Relaxed structures: Ni(111) on CaWO4(001) (scheelite structure)

The metal film is strained to fit the substrate, and the learned potential PET-MAD placed it. DFT then relaxed the substrate's upper half and the film's two nearest planes, with the rest of the film rigid.

The substrate's slab alone (12 Ca, 48 O and 12 W atoms), relaxed in r2SCAN+rVV10:
72
Lattice="5.2165 5.2165 0 -5.2165 10.4331 0 0 0 29.148" pbc="T T F"
O 1.153 4.341 5.501
O -1.148 6.101 5.5
O 4.069 6.101 5.5
O -4.063 9.557 5.501
O 1.153 9.557 5.501
O -1.148 11.318 5.5
W 0.002 0.004 6.503
Ca 2.61 2.612 6.505
W 0.002 5.221 6.503
Ca -2.606 7.829 6.505
Ca 2.61 7.829 6.505
W 0.002 10.437 6.503
O 0.915 1.295 7.402
O -0.913 3.931 7.402
O 0.915 6.512 7.402
O -0.913 9.147 7.402
O 0.915 11.728 7.402
O -0.913 14.364 7.402
O 1.745 3.975 8.285
O -1.743 6.466 8.287
O 3.473 6.466 8.287
O -3.472 9.191 8.285
O 1.745 9.191 8.285
O -1.743 11.683 8.287
Ca 0.001 2.611 9.237
W -2.607 5.219 9.245
W 2.61 5.219 9.245
Ca 0.001 7.827 9.237
W -2.607 10.436 9.245
Ca 0.001 13.044 9.237
O -1.349 4.403 10.221
O 3.867 4.403 10.221
O 1.349 6.03 10.221
O -1.349 9.62 10.221
O -3.867 11.247 10.221
O 1.349 11.247 10.221
O 1.375 3.428 11.101
O -1.374 7.005 11.102
O 3.843 7.005 11.102
O -3.841 8.645 11.101
O 1.375 8.645 11.101
O -1.374 12.222 11.102
Ca 0.001 0.001 12.074
W 2.609 2.609 12.097
Ca 0.001 5.217 12.074
W -2.607 7.825 12.097
W 2.609 7.825 12.097
Ca 0.001 10.434 12.074
O -1.725 3.858 13.04
O 3.492 3.858 13.04
O 1.727 6.576 13.041
O -1.725 9.075 13.04
O -3.49 11.793 13.041
O 1.727 11.793 13.041
O 0.93 3.892 13.908
O -0.927 6.543 13.908
O 4.29 6.543 13.908
O -4.287 9.108 13.908
O 0.93 9.108 13.908
O -0.927 11.759 13.908
W 0.003 2.608 14.806
Ca -2.606 5.217 14.812
Ca 2.61 5.217 14.812
W 0.003 7.825 14.806
Ca -2.606 10.433 14.812
W 0.003 13.041 14.806
O 1.143 1.72 15.811
O -1.137 3.496 15.812
O 1.143 6.937 15.811
O -1.137 8.713 15.812
O 1.143 12.154 15.811
O -1.137 13.929 15.812

The strained film alone (60 Ni atoms), relaxed in r2SCAN+rVV10:
60
Lattice="5.2165 5.2165 0 -5.2165 10.4331 0 0 0 29.148" pbc="T T F"
Ni 0.682 0.721 18.14
Ni 2.421 2.46 18.14
Ni -0.013 3.155 18.14
Ni 4.16 4.199 18.14
Ni 1.726 4.894 18.14
Ni -0.709 5.59 18.14
Ni -3.143 6.285 18.14
Ni 3.465 6.633 18.14
Ni 1.03 7.329 18.14
Ni -1.404 8.024 18.14
Ni -3.839 8.72 18.14
Ni 2.769 9.068 18.14
Ni 0.335 9.763 18.14
Ni -2.1 10.459 18.14
Ni -0.361 12.197 18.14
Ni 1.008 2.132 20.095
Ni 2.747 3.871 20.095
Ni 0.313 4.566 20.095
Ni -2.121 5.262 20.095
Ni 4.486 5.61 20.095
Ni 2.052 6.305 20.095
Ni -0.383 7.001 20.095
Ni -2.817 7.696 20.095
Ni 3.791 8.044 20.095
Ni 1.356 8.739 20.095
Ni -1.078 9.435 20.095
Ni -3.513 10.131 20.095
Ni 0.661 11.174 20.095
Ni -1.774 11.869 20.095
Ni -0.035 13.608 20.095
Ni -0.408 1.805 22.058
Ni 1.331 3.544 22.058
Ni -1.104 4.24 22.058
Ni 3.069 5.283 22.058
Ni 0.635 5.979 22.058
Ni -1.799 6.674 22.058
Ni 2.374 7.718 22.058
Ni -0.061 8.413 22.058
Ni -2.495 9.109 22.058
Ni 1.678 10.152 22.058
Ni -0.756 10.847 22.058
Ni -3.191 11.543 22.058
Ni 0.983 12.586 22.058
Ni -1.452 13.282 22.058
Ni 0.287 15.021 22.058
Ni 0.635 0.762 24.06
Ni 2.374 2.501 24.06
Ni -0.06 3.197 24.06
Ni 4.113 4.24 24.06
Ni 1.678 4.935 24.06
Ni -0.756 5.631 24.06
Ni 3.417 6.674 24.06
Ni 0.983 7.37 24.06
Ni -1.452 8.065 24.06
Ni -3.886 8.761 24.06
Ni 2.722 9.109 24.06
Ni 0.287 9.804 24.06
Ni -2.147 10.5 24.06
Ni 2.026 11.543 24.06
Ni -0.408 12.239 24.06
